Relaxed structures from a DFT study of interstitial H next to interstitial O in InGaZnO4 (P2/m)

They can include metastable forms and reference structures, such as a clean host or a free molecule. Learned potentials proposed many of the starting structures, and made any amorphous part.

A periodic cell (Ga24HIn24O97Zn24, charge +2, net moment 1 μB), relaxed in HSE06:
170
Lattice="-9.4983 3.2922 -8.6329 -2.0037 -9.8765 8.6329 -7.7547 6.5843 8.6329" pbc="T T T"
O -11.437 4.935 -5.379
O -8.586 3.294 -5.304
In -10.521 -0.01 -4.316
In -7.663 1.626 -4.286
In -10.503 3.279 -4.299
O -6.635 -0.04 -3.372
O -12.397 3.272 -3.285
O -9.564 -1.642 -3.199
O -9.556 1.638 -3.192
Zn -6.651 0.027 -1.368
Zn -6.632 3.285 -1.434
Zn -12.422 -0.016 -1.311
Zn -12.425 3.259 -1.304
Zn -12.428 6.553 -1.319
Ga -9.544 -1.629 -1.248
Ga -9.518 1.654 -1.236
Ga -9.521 4.924 -1.234
Ga -15.352 8.233 -1.247
O -10.46 -3.273 -1.079
O -7.698 -1.605 -0.958
O -10.448 0.016 -1.043
O -4.674 0.051 -1.03
O -7.662 1.676 -1.027
O -10.441 3.29 -1.039
O -13.464 1.612 -0.934
O -13.475 4.915 -0.941
Ga -3.746 1.661 -0.844
O -15.368 8.223 0.829
O -9.587 -4.932 0.879
O -9.526 -1.642 0.912
O -9.489 1.65 0.906
O -15.322 4.948 0.884
O -9.512 4.933 0.925
O -6.774 -3.241 0.989
O -3.8 -1.64 0.95
O -6.769 0.036 1.03
O -12.515 3.257 0.992
O -12.538 6.529 1.006
Ga -7.741 -4.856 1.115
O -12.504 -3.277 1.14
O -12.517 -0.007 1.061
O -1.033 -0.033 1.13
O -3.768 1.656 1.076
O -6.766 3.295 1.065
Ga -13.471 4.877 1.149
Ga -7.689 -1.601 1.222
Ga -13.439 1.631 1.236
Zn -10.569 -6.588 1.339
Zn -10.542 -3.27 1.346
Zn -4.814 -3.273 1.341
Ga -13.395 -1.648 1.311
Ga -1.967 -1.648 1.282
Zn -10.532 0.014 1.31
Ga -7.669 1.666 1.285
Zn -10.54 3.282 1.315
Zn -16.348 6.578 1.326
Zn -4.822 -0.035 1.408
O -13.63 8.047 3.009
O -7.772 -4.776 3.083
O -13.521 4.811 3.098
O -1.981 -1.669 3.226
O -13.449 -1.648 3.231
O -7.702 -1.603 3.174
O -13.446 1.634 3.181
O -7.697 1.658 3.216
O -7.705 4.946 3.209
O -10.599 -3.271 3.336
O -10.592 0.017 3.301
O -16.365 3.283 3.29
O -10.615 3.306 3.307
O -16.386 6.573 3.304
O -10.665 6.637 3.304
O -4.889 -3.347 3.351
O -4.855 -0.019 3.365
O -4.855 3.284 3.375
In -6.962 -6.626 3.547
In -12.619 6.428 4.064
In -3.859 -4.968 4.28
In -9.653 -4.91 4.344
In -12.498 -3.29 4.345
In -6.793 -3.234 4.291
In -15.373 -1.653 4.336
In -9.628 -1.623 4.315
In -12.493 0.002 4.29
In -6.76 0.012 4.35
In -15.376 1.644 4.279
In -9.63 1.658 4.321
In -12.513 3.254 4.323
In -15.421 4.913 4.304
In -9.646 4.951 4.322
In -3.887 -1.668 4.365
In -3.876 1.632 4.372
In -6.767 3.295 4.363
O -8.507 -6.54 5.155
O -6.506 -8.11 5.285
O -2.912 -6.609 5.277
O -8.645 -3.272 5.333
O -2.929 -3.346 5.329
O -14.397 0.009 5.298
O -8.665 0.008 5.333
O -14.418 3.28 5.314
O -8.683 3.31 5.328
O -14.397 -3.289 5.351
O -11.558 -1.625 5.45
O -17.286 1.649 5.438
O -11.567 1.63 5.449
O -11.605 4.978 5.388
O -11.551 -4.939 5.456
O -5.82 -1.669 5.455
O -5.811 1.64 5.455
O -5.885 -4.929 5.554
H -6.538 -5.639 5.658
O -5.31 -8.151 5.783
Zn -14.447 0.007 7.224
Zn -2.927 -6.596 7.282
Zn -8.69 -3.306 7.324
Zn -8.704 0.006 7.317
Zn -14.439 3.328 7.295
Zn -8.726 3.309 7.323
Ga -11.561 4.973 7.35
Zn -8.707 6.604 7.28
Ga -11.56 -1.647 7.363
Ga -5.805 -1.65 7.402
Ga -5.834 1.64 7.392
Ga -17.33 1.653 7.375
Ga -11.569 1.667 7.385
O -18.246 0.016 7.538
O -6.745 3.284 7.542
O -6.669 -6.577 7.624
Ga -5.767 -4.907 7.631
O -12.444 -3.292 7.613
O -12.495 -0.003 7.65
O -6.725 -0.018 7.582
O -12.457 3.324 7.556
O -9.676 -4.98 7.655
O -3.926 -4.963 7.735
O -6.711 -3.292 7.652
O -9.731 -1.653 7.719
O -15.46 -1.625 7.717
O -15.454 1.63 7.73
O -9.736 1.649 7.707
O -9.733 4.977 7.675
O -3.881 -8.218 7.887
O -5.76 -4.937 9.625
O -8.786 -3.312 9.65
O -11.536 -1.649 9.639
O -5.783 -1.634 9.577
O -8.795 0.009 9.642
O -11.566 1.669 9.566
Ga -15.523 -1.727 9.706
O -8.822 3.301 9.66
Ga -9.676 -1.651 9.82
Ga -9.684 -4.95 9.9
Zn -12.557 -3.31 9.903
O -14.617 -0.007 9.887
Zn -12.55 0.006 9.858
Zn -6.822 0.006 9.937
Ga -9.713 1.648 9.856
Ga -3.868 -8.232 9.971
Zn -6.819 -3.259 9.981
Zn -6.833 -6.555 10.066
O -9.611 -1.65 11.778
O -9.716 1.627 11.805
O -12.651 -0.013 11.931
O -6.852 -3.311 11.95
In -11.501 -1.646 12.734
In -8.733 -3.305 12.974
In -8.734 0.004 12.956
O -10.672 -3.257 13.911
O -7.796 -4.935 14.09

A periodic cell (Ga24HIn24O97Zn24, charge +1), relaxed in HSE06:
170
Lattice="-9.4983 3.2922 -8.6329 -2.0037 -9.8765 8.6329 -7.7547 6.5843 8.6329" pbc="T T T"
O -11.452 4.942 -5.389
O -8.6 3.304 -5.293
In -10.513 -0.013 -4.3
In -7.648 1.647 -4.291
In -10.504 3.281 -4.298
O -6.675 -0.033 -3.343
O -12.399 3.277 -3.282
O -9.551 -1.647 -3.19
O -9.561 1.641 -3.171
Zn -6.656 0.003 -1.363
Zn -12.435 -0.017 -1.31
Zn -12.441 3.277 -1.299
Zn -6.847 3.295 -1.342
Zn -12.443 6.585 -1.303
Ga -9.535 -1.642 -1.243
Ga -9.564 1.634 -1.229
Ga -9.578 4.948 -1.233
Ga -15.316 8.23 -1.228
O -10.441 -3.285 -1.054
O -10.464 -0.009 -1.025
O -4.685 -0.015 -0.984
O -10.457 3.29 -1.024
O -7.694 -1.625 -0.936
Ga -3.618 1.513 -0.916
O -13.463 1.626 -0.929
O -7.716 1.617 -0.944
O -13.469 4.936 -0.929
O -9.566 -4.938 0.906
O -9.523 -1.644 0.93
O -9.529 1.645 0.932
O -15.313 4.943 0.903
O -9.538 4.94 0.945
O -15.335 8.222 0.866
O -6.774 -3.268 1.014
O -3.778 -1.655 0.963
O -12.557 -0.022 1.036
O -3.757 1.679 0.989
O -12.541 3.276 1.015
O -6.755 3.289 0.979
O -12.547 6.572 1.047
O -12.509 -3.26 1.138
O -6.773 0.013 1.059
Ga -7.719 -4.897 1.17
Ga -7.685 -1.63 1.243
O -1.019 -0.05 1.175
Ga -13.454 1.633 1.234
Ga -13.465 4.918 1.196
Zn -10.539 -3.278 1.34
Zn -4.806 -3.289 1.342
Ga -13.463 -1.663 1.255
Ga -1.951 -1.659 1.298
Zn -10.562 -0.007 1.314
Ga -7.69 1.645 1.256
Zn -10.561 3.288 1.324
Zn -16.331 6.583 1.336
Zn -10.552 -6.591 1.35
Zn -4.811 -0.039 1.374
O -7.769 -4.831 3.131
O -13.491 4.883 3.141
O -13.578 8.208 3.088
O -1.967 -1.67 3.239
O -13.491 -1.639 3.197
O -7.693 -1.632 3.192
O -13.448 1.642 3.177
O -7.692 1.67 3.193
O -7.683 4.921 3.18
O -10.608 -3.276 3.333
O -4.864 -3.309 3.33
O -10.606 0.007 3.302
O -4.841 0.006 3.339
O -16.348 3.286 3.289
O -10.614 3.305 3.31
O -16.38 6.587 3.311
O -10.628 6.625 3.32
O -4.858 3.28 3.381
In -6.842 -6.515 3.942
In -12.588 6.525 4.158
In -3.885 -4.958 4.332
In -12.509 -3.278 4.327
In -6.759 -3.273 4.336
In -3.881 -1.662 4.343
In -9.625 -1.631 4.314
In -12.503 0.003 4.299
In -6.755 0.007 4.315
In -15.371 1.643 4.287
In -9.634 1.656 4.311
In -12.51 3.28 4.322
In -15.405 4.926 4.308
In -9.639 4.952 4.313
In -9.66 -4.913 4.351
In -15.373 -1.647 4.357
In -3.877 1.634 4.385
In -6.767 3.293 4.375
O -6.465 -8.142 5.296
O -2.856 -6.595 5.297
O -8.644 -6.543 5.306
O -8.655 -3.271 5.334
O -2.915 -3.319 5.34
O -14.397 0.013 5.318
O -8.656 0.014 5.314
O -14.41 3.284 5.314
O -8.678 3.305 5.326
O -5.84 -4.977 5.41
O -14.398 -3.287 5.353
O -11.564 -1.631 5.446
O -5.807 -1.64 5.449
O -17.28 1.64 5.427
O -11.562 1.638 5.439
O -11.588 4.967 5.406
O -11.579 -4.928 5.463
O -5.814 1.634 5.46
O -5.17 -8.248 5.867
H -6.789 -6.893 6.454
Zn -2.904 -6.609 7.277
Ga -5.757 -4.898 7.339
Zn -8.693 -3.284 7.314
Zn -14.438 0.015 7.278
Zn -8.699 0.013 7.301
Zn -14.437 3.311 7.301
Zn -8.712 3.304 7.325
Ga -11.546 4.932 7.349
Zn -8.65 6.561 7.261
O -6.68 -6.67 7.405
Ga -11.558 -1.64 7.382
Ga -5.803 -1.641 7.389
Ga -17.308 1.648 7.375
Ga -5.824 1.644 7.403
Ga -11.556 1.653 7.385
O -12.472 -3.278 7.614
O -6.702 -3.299 7.575
O -18.207 0.007 7.565
O -12.476 0.003 7.618
O -6.723 -0.01 7.596
O -12.455 3.303 7.566
O -6.73 3.29 7.554
O -3.942 -4.981 7.682
O -9.738 -4.917 7.701
O -15.454 -1.622 7.726
O -9.718 -1.638 7.704
O -15.456 1.646 7.72
O -9.72 1.65 7.694
O -9.717 4.971 7.684
O -3.766 -8.263 7.932
O -5.817 -5.018 9.474
O -8.776 -3.304 9.645
O -5.799 -1.665 9.557
O -11.53 -1.65 9.582
O -11.549 1.658 9.554
O -8.793 0.01 9.658
O -8.806 3.293 9.664
Ga -15.489 -1.652 9.801
Ga -9.679 -1.647 9.834
O -14.561 0.02 9.782
Ga -9.698 -4.939 9.881
Zn -12.566 -3.288 9.943
Zn -6.801 -3.324 9.933
Zn -12.552 0.004 9.907
Zn -6.818 -0.007 9.934
Ga -9.709 1.647 9.88
Ga -3.846 -8.234 9.966
Zn -6.836 -6.579 10.098
O -9.631 -1.658 11.783
O -9.713 1.639 11.82
O -6.829 -3.323 11.92
O -12.589 -0.028 11.924
In -11.512 -1.649 12.834
In -8.714 -3.31 12.934
In -8.728 0.005 12.938
O -10.605 -3.306 13.912
O -7.789 -4.939 14.091

A periodic cell (Ga24HIn24O97Zn24, charge -1), relaxed in HSE06:
170
Lattice="-9.4983 3.2922 -8.6329 -2.0037 -9.8765 8.6329 -7.7547 6.5843 8.6329" pbc="T T T"
O -11.419 4.904 -5.453
O -8.598 3.266 -5.287
In -10.491 3.297 -4.261
In -10.486 -0.028 -4.249
In -7.63 1.634 -4.243
O -6.654 0.001 -3.258
O -12.4 3.293 -3.295
O -9.591 1.638 -3.179
O -9.554 -1.671 -3.149
Zn -12.437 6.555 -1.353
Zn -12.426 -0.014 -1.286
Zn -12.451 3.293 -1.306
Zn -6.696 3.344 -1.31
Ga -15.29 8.205 -1.281
Ga -9.52 -1.666 -1.191
Zn -6.724 0.069 -1.235
Ga -3.79 1.634 -1.232
Ga -9.585 1.678 -1.233
Ga -9.559 4.955 -1.228
O -7.766 1.758 -1.057
O -10.489 3.327 -1.071
O -10.447 -3.325 -1.028
O -10.445 -0.004 -1.015
O -4.696 -0.001 -1.011
O -7.672 -1.662 -0.936
O -13.454 1.638 -0.928
O -13.461 4.932 -0.923
O -3.457 -1.672 0.733
O -9.563 -5.015 0.917
O -6.962 -3.545 0.873
O -9.497 -1.662 0.922
O -6.964 0.209 0.887
O -3.765 1.648 0.948
O -9.603 1.717 0.924
O -15.291 4.916 0.933
O -9.556 4.956 0.92
O -12.51 -3.312 1.049
O -12.528 -0.008 1.043
O -0.986 -0.032 1.014
O -6.81 3.355 1.046
O -15.282 8.193 0.951
O -12.55 3.286 1.061
O -12.533 6.551 1.075
Zn -4.796 -3.328 1.208
Ga -13.43 -1.668 1.229
Ga -7.591 -1.664 1.177
Zn -4.796 -0.001 1.208
Ga -7.763 -5.071 1.332
Zn -10.51 -3.316 1.303
Zn -10.516 -0.009 1.298
Ga -13.445 1.632 1.265
Ga -7.774 1.757 1.273
Ga -13.46 4.922 1.273
Zn -10.541 -6.635 1.354
Ga -1.81 -1.664 1.401
Zn -10.589 3.343 1.39
Zn -16.269 6.552 1.374
O -5.718 -1.668 1.556
H -5.698 -1.663 2.508
O -7.709 -4.979 3.243
O -13.434 -1.669 3.168
O -7.713 -1.662 3.213
O -13.455 1.635 3.2
O -7.713 1.66 3.199
O -13.482 4.929 3.208
O -7.728 4.947 3.207
O -13.459 8.21 3.224
O -10.583 -3.313 3.3
O -1.925 -1.663 3.266
O -10.592 -0.002 3.289
O -4.834 -0.001 3.332
O -16.339 3.287 3.34
O -4.851 3.283 3.287
O -4.837 -3.322 3.352
O -10.607 3.323 3.364
O -16.35 6.568 3.358
O -10.61 6.558 3.362
In -9.631 -4.948 4.343
In -3.875 -4.944 4.32
In -12.489 -3.302 4.291
In -15.372 -1.664 4.283
In -9.611 -1.653 4.291
In -12.49 -0.015 4.289
In -6.758 0.01 4.324
In -9.632 1.643 4.309
In -3.871 1.633 4.289
In -12.521 3.283 4.335
In -6.747 3.295 4.298
In -12.522 6.571 4.346
In -6.749 -6.608 4.355
In -6.753 -3.314 4.35
In -3.871 -1.658 4.382
In -15.386 1.629 4.391
In -15.372 4.924 4.388
In -9.646 4.939 4.514
O -8.642 -6.575 5.338
O -2.903 -6.576 5.318
O -14.392 -3.315 5.289
O -8.653 -3.296 5.337
O -14.373 -0.058 5.287
O -8.657 -0.004 5.324
O -8.612 3.229 5.306
O -11.549 -4.926 5.448
O -2.895 -3.31 5.361
O -11.538 -1.655 5.425
O -17.366 1.637 5.395
O -11.55 1.621 5.439
O -5.793 1.643 5.432
O -14.4 3.266 5.356
O -11.649 4.929 5.448
O -5.794 -8.234 5.465
O -5.804 -4.955 5.474
O -5.807 -1.653 5.458
O -9.638 4.929 7.233
Zn -2.922 -6.599 7.306
Zn -8.692 -3.271 7.318
Zn -14.445 -0.07 7.284
Zn -8.687 0.008 7.307
Ga -17.322 1.598 7.346
Zn -8.66 3.273 7.309
Zn -8.668 6.586 7.297
Ga -5.798 -4.947 7.413
Ga -11.56 -1.651 7.374
Ga -5.8 -1.647 7.407
Ga -11.552 1.633 7.375
Ga -5.795 1.636 7.375
Zn -14.474 3.197 7.386
Ga -11.484 4.924 7.418
O -15.508 1.519 7.467
O -6.713 -6.592 7.62
O -12.477 -3.281 7.571
O -6.712 -3.295 7.603
O -18.208 -0.047 7.564
O -12.467 -0.012 7.593
O -6.71 -0.003 7.579
O -12.451 3.265 7.609
O -6.687 3.275 7.574
O -3.946 -8.238 7.723
O -3.951 -4.959 7.722
O -9.725 -4.892 7.706
O -15.465 -1.705 7.693
O -9.721 -1.63 7.717
O -9.712 1.645 7.719
O -5.784 -4.939 9.565
O -11.56 -1.659 9.57
O -5.786 -1.644 9.557
O -11.528 1.613 9.588
O -8.725 3.292 9.648
O -8.791 -3.269 9.691
O -14.564 -0.071 9.677
O -8.774 0.012 9.675
Ga -3.922 -8.254 9.864
Zn -6.821 -6.592 9.933
Ga -9.724 -4.894 9.907
Ga -15.458 -1.703 9.907
Ga -9.712 -1.623 9.862
Ga -9.686 1.657 9.871
Zn -12.567 -3.294 10.018
Zn -6.805 -3.29 9.957
Zn -12.58 -0.011 9.955
Zn -6.804 -0.009 9.996
O -9.716 -1.616 11.791
O -9.685 1.665 11.824
O -6.841 -3.288 11.938
O -12.623 -0.005 11.948
In -8.76 -3.291 12.898
In -11.632 -1.643 12.929
In -8.758 0 12.935
O -10.618 -3.222 13.925
O -7.792 -4.946 14.043

A periodic cell (Ga24HIn24O97Zn24, charge +2, net moment 1 μB), relaxed in DD-r2SCAN (24.7% exact exchange):
170
Lattice="-9.4467 3.2725 -8.5453 -1.9887 -9.8174 8.5453 -7.7065 6.545 8.5453" pbc="T T T"
O -11.368 4.907 -5.326
O -8.532 3.274 -5.248
In -10.459 -0.01 -4.272
In -10.442 3.259 -4.257
In -7.615 1.619 -4.233
O -6.596 -0.04 -3.327
O -12.325 3.251 -3.25
O -9.509 -1.632 -3.162
O -9.503 1.629 -3.154
Zn -6.594 3.264 -1.4
Zn -12.349 -0.017 -1.29
Zn -6.609 0.025 -1.34
Zn -12.352 3.24 -1.285
Zn -12.356 6.514 -1.297
Ga -9.491 -1.62 -1.229
Ga -9.468 1.644 -1.217
Ga -9.471 4.896 -1.214
Ga -15.262 8.182 -1.229
O -10.398 -3.255 -1.063
O -10.389 0.015 -1.028
O -4.642 0.052 -1.018
O -7.622 1.664 -1.012
O -10.382 3.271 -1.024
O -7.654 -1.598 -0.947
O -13.387 1.603 -0.928
O -13.398 4.886 -0.933
Ga -3.721 1.649 -0.835
O -15.274 8.173 0.827
O -9.529 -4.904 0.872
O -9.469 -1.632 0.904
O -3.775 -1.632 0.937
O -9.434 1.64 0.898
O -15.23 4.918 0.879
O -9.455 4.904 0.918
O -6.733 -3.223 0.978
O -12.447 -0.01 1.039
O -6.727 0.035 1.012
O -12.443 3.238 0.981
O -6.725 3.275 1.044
O -12.466 6.49 1
Ga -7.694 -4.827 1.105
O -12.432 -3.255 1.117
O -1.022 -0.033 1.117
O -3.74 1.643 1.071
Ga -13.391 4.848 1.138
Ga -7.641 -1.592 1.202
Ga -13.359 1.62 1.216
Zn -10.506 -6.55 1.321
Zn -10.482 -3.251 1.323
Zn -4.785 -3.255 1.321
Ga -13.318 -1.639 1.293
Ga -1.95 -1.639 1.259
Zn -10.473 0.013 1.287
Ga -7.622 1.655 1.258
Zn -10.481 3.263 1.294
Zn -16.252 6.538 1.307
Zn -4.792 -0.033 1.384
O -13.546 8.004 2.988
O -7.73 -4.745 3.052
O -7.655 -1.591 3.136
O -13.365 1.624 3.143
O -13.44 4.782 3.07
O -1.967 -1.66 3.189
O -13.368 -1.638 3.195
O -7.649 1.649 3.176
O -7.657 4.917 3.171
O -10.538 -3.251 3.297
O -4.858 -3.331 3.315
O -10.53 0.018 3.261
O -4.825 -0.021 3.326
O -16.265 3.264 3.254
O -10.552 3.288 3.27
O -4.824 3.264 3.335
O -16.286 6.537 3.271
O -10.601 6.598 3.27
In -6.912 -6.578 3.526
In -12.541 6.393 4.031
In -3.833 -4.941 4.238
In -6.753 -3.213 4.246
In -12.419 0.003 4.247
In -15.284 1.634 4.234
In -9.596 -4.878 4.303
In -12.423 -3.27 4.303
In -3.862 -1.659 4.32
In -15.281 -1.644 4.292
In -9.571 -1.612 4.268
In -6.718 0.013 4.304
In -9.571 1.649 4.275
In -3.85 1.622 4.324
In -12.437 3.235 4.281
In -6.724 3.276 4.315
In -15.327 4.885 4.263
In -9.587 4.922 4.278
O -8.451 -6.493 5.118
O -6.46 -8.058 5.237
O -2.89 -6.573 5.226
O -14.31 0.009 5.248
O -14.311 -3.27 5.3
O -2.91 -3.328 5.278
O -8.595 -3.248 5.283
O -8.612 0.01 5.28
O -14.331 3.259 5.265
O -8.629 3.291 5.277
O -11.534 4.948 5.341
O -11.483 -4.908 5.406
O -5.785 -1.659 5.401
O -11.488 -1.614 5.397
O -17.18 1.639 5.387
O -11.497 1.619 5.397
O -5.774 1.631 5.401
O -5.888 -4.921 5.482
H -6.585 -5.578 5.608
O -5.266 -8.104 5.724
Zn -2.904 -6.56 7.215
Zn -14.36 0.005 7.163
Zn -8.648 0.007 7.249
Zn -14.35 3.305 7.229
Zn -8.649 6.562 7.214
Zn -8.635 -3.283 7.257
Ga -11.491 -1.636 7.295
Ga -5.77 -1.641 7.331
Ga -17.226 1.641 7.307
Ga -5.796 1.63 7.321
Ga -11.499 1.655 7.317
Zn -8.668 3.288 7.256
Ga -11.491 4.94 7.286
Ga -5.733 -4.883 7.543
O -12.37 -3.27 7.541
O -18.134 0.014 7.465
O -6.682 -0.018 7.507
O -12.38 3.301 7.485
O -6.701 3.264 7.47
O -6.626 -6.544 7.558
O -9.62 -4.949 7.58
O -3.907 -4.937 7.636
O -6.666 -3.278 7.568
O -15.366 -1.617 7.639
O -9.673 -1.641 7.64
O -12.419 -0.004 7.576
O -9.677 1.639 7.627
O -9.672 4.947 7.601
O -15.361 1.619 7.651
O -3.854 -8.173 7.807
O -5.72 -4.907 9.525
O -8.728 -3.292 9.545
O -5.745 -1.627 9.477
O -8.738 0.01 9.541
O -11.492 1.657 9.473
Ga -15.427 -1.715 9.614
O -11.461 -1.639 9.551
O -8.764 3.28 9.56
Ga -9.61 -1.641 9.717
Ga -9.621 -4.92 9.789
Zn -12.482 -3.29 9.8
O -14.527 -0.006 9.785
Zn -12.476 0.006 9.756
Zn -6.779 0.005 9.829
Ga -9.649 1.637 9.752
Ga -3.837 -8.183 9.866
Zn -6.774 -3.243 9.871
Zn -6.787 -6.516 9.951
O -9.54 -1.642 11.656
O -9.651 1.616 11.684
O -6.805 -3.292 11.825
O -12.568 -0.013 11.808
In -11.424 -1.637 12.596
In -8.674 -3.286 12.843
In -8.675 0.004 12.826
O -10.603 -3.236 13.773
O -7.743 -4.908 13.949

A periodic cell (Ga24HIn24O97Zn24, charge +1), relaxed in DD-r2SCAN (24.7% exact exchange):
170
Lattice="-9.4467 3.2725 -8.5453 -1.9887 -9.8174 8.5453 -7.7065 6.545 8.5453" pbc="T T T"
O -11.387 4.912 -5.339
O -8.55 3.283 -5.245
In -10.454 -0.014 -4.261
In -10.444 3.259 -4.261
In -7.604 1.636 -4.246
O -6.637 -0.036 -3.307
O -9.497 -1.638 -3.157
O -12.327 3.255 -3.25
O -9.508 1.63 -3.14
Zn -12.362 -0.018 -1.293
Zn -6.614 0.003 -1.342
Zn -12.367 3.256 -1.283
Zn -6.799 3.275 -1.322
Zn -12.37 6.544 -1.284
Ga -9.481 -1.633 -1.228
Ga -9.511 1.624 -1.215
Ga -9.525 4.918 -1.219
Ga -15.23 8.179 -1.215
O -10.38 -3.265 -1.043
O -10.404 -0.009 -1.015
O -4.655 -0.01 -0.977
O -10.396 3.27 -1.014
O -7.65 -1.615 -0.93
Ga -3.597 1.506 -0.911
O -13.387 1.615 -0.925
O -7.673 1.607 -0.94
O -13.392 4.905 -0.927
O -9.51 -4.909 0.893
O -9.466 -1.633 0.918
O -3.756 -1.646 0.945
O -9.472 1.635 0.92
O -15.222 4.913 0.892
O -9.481 4.909 0.933
O -15.245 8.171 0.855
O -6.734 -3.249 0.996
O -12.485 -0.023 1.018
O -6.731 0.014 1.039
O -3.73 1.668 0.981
O -12.468 3.255 0.998
O -6.714 3.269 0.959
O -12.476 6.531 1.03
O -12.436 -3.24 1.119
Ga -7.674 -4.866 1.152
Ga -13.384 -1.654 1.231
Ga -7.637 -1.62 1.22
O -1.011 -0.05 1.157
Ga -13.373 1.623 1.212
Ga -7.643 1.635 1.231
Ga -13.385 4.887 1.177
Zn -10.49 -6.553 1.325
Zn -10.478 -3.258 1.314
Zn -4.779 -3.27 1.316
Ga -1.937 -1.65 1.27
Zn -10.503 -0.008 1.288
Zn -4.782 -0.036 1.348
Zn -10.501 3.268 1.3
Zn -16.238 6.542 1.311
O -7.726 -4.798 3.093
O -13.367 1.631 3.138
O -13.411 4.85 3.104
O -7.636 4.889 3.141
O -13.5 8.155 3.053
O -1.955 -1.662 3.196
O -13.412 -1.63 3.157
O -7.646 -1.622 3.152
O -7.645 1.661 3.153
O -16.251 3.265 3.248
O -10.546 -3.257 3.292
O -4.835 -3.292 3.289
O -10.543 0.007 3.26
O -4.81 0.005 3.298
O -10.551 3.285 3.27
O -4.828 3.26 3.341
O -16.283 6.546 3.272
O -10.566 6.584 3.279
In -6.802 -6.476 3.893
In -12.513 6.484 4.114
In -12.429 0.001 4.25
In -15.28 1.631 4.238
In -9.602 -4.883 4.305
In -3.86 -4.932 4.285
In -12.434 -3.258 4.279
In -6.719 -3.254 4.288
In -3.856 -1.654 4.294
In -15.281 -1.639 4.311
In -9.567 -1.622 4.264
In -6.713 0.007 4.266
In -9.576 1.646 4.263
In -3.851 1.623 4.338
In -12.436 3.259 4.277
In -6.726 3.272 4.329
In -15.314 4.896 4.26
In -9.581 4.922 4.266
O -6.426 -8.094 5.236
O -2.836 -6.558 5.242
O -8.587 -6.503 5.252
O -14.312 -3.268 5.299
O -8.603 -3.25 5.28
O -2.897 -3.301 5.286
O -14.311 0.013 5.263
O -8.603 0.014 5.259
O -14.326 3.262 5.261
O -8.627 3.285 5.273
O -5.809 -4.956 5.352
O -11.51 -4.9 5.406
O -11.495 -1.622 5.389
O -5.771 -1.632 5.392
O -17.177 1.629 5.372
O -11.494 1.626 5.384
O -5.779 1.622 5.403
O -11.518 4.937 5.353
O -5.132 -8.199 5.802
H -6.754 -6.852 6.39
Zn -2.882 -6.571 7.207
Zn -8.637 -3.264 7.244
Zn -14.351 0.015 7.209
Zn -8.643 0.013 7.23
Zn -14.35 3.29 7.232
Zn -8.595 6.521 7.19
O -6.637 -6.634 7.337
Ga -5.724 -4.873 7.267
Ga -11.49 -1.631 7.309
Ga -5.768 -1.632 7.316
Ga -17.207 1.637 7.302
Ga -11.489 1.642 7.313
Ga -5.788 1.633 7.329
Zn -8.657 3.284 7.255
Ga -11.479 4.903 7.282
O -12.396 -3.258 7.538
O -6.659 -3.282 7.495
O -18.099 0.006 7.489
O -12.401 0 7.542
O -6.68 -0.011 7.518
O -12.381 3.281 7.49
O -6.688 3.268 7.476
O -3.918 -4.953 7.598
O -9.68 -4.888 7.618
O -15.362 -1.613 7.643
O -9.66 -1.629 7.621
O -15.365 1.634 7.637
O -9.663 1.639 7.612
O -9.658 4.942 7.606
O -3.741 -8.214 7.847
O -5.779 -4.991 9.372
O -8.72 -3.286 9.54
O -5.76 -1.657 9.457
O -11.456 -1.641 9.486
O -11.477 1.646 9.455
O -8.737 0.009 9.552
O -8.751 3.271 9.558
Ga -15.395 -1.644 9.695
Ga -9.615 -1.638 9.725
O -14.476 0.019 9.681
Ga -9.636 -4.91 9.77
Zn -12.491 -3.269 9.831
Zn -6.758 -3.306 9.821
Zn -12.478 0.002 9.796
Zn -6.775 -0.009 9.822
Ga -9.647 1.635 9.769
Ga -3.816 -8.185 9.859
Zn -6.793 -6.544 9.983
O -9.565 -1.65 11.656
O -9.651 1.628 11.693
O -6.783 -3.305 11.791
O -12.511 -0.03 11.796
In -11.439 -1.641 12.693
In -8.658 -3.291 12.799
In -8.671 0.004 12.803
O -10.538 -3.286 13.77
O -7.739 -4.91 13.947
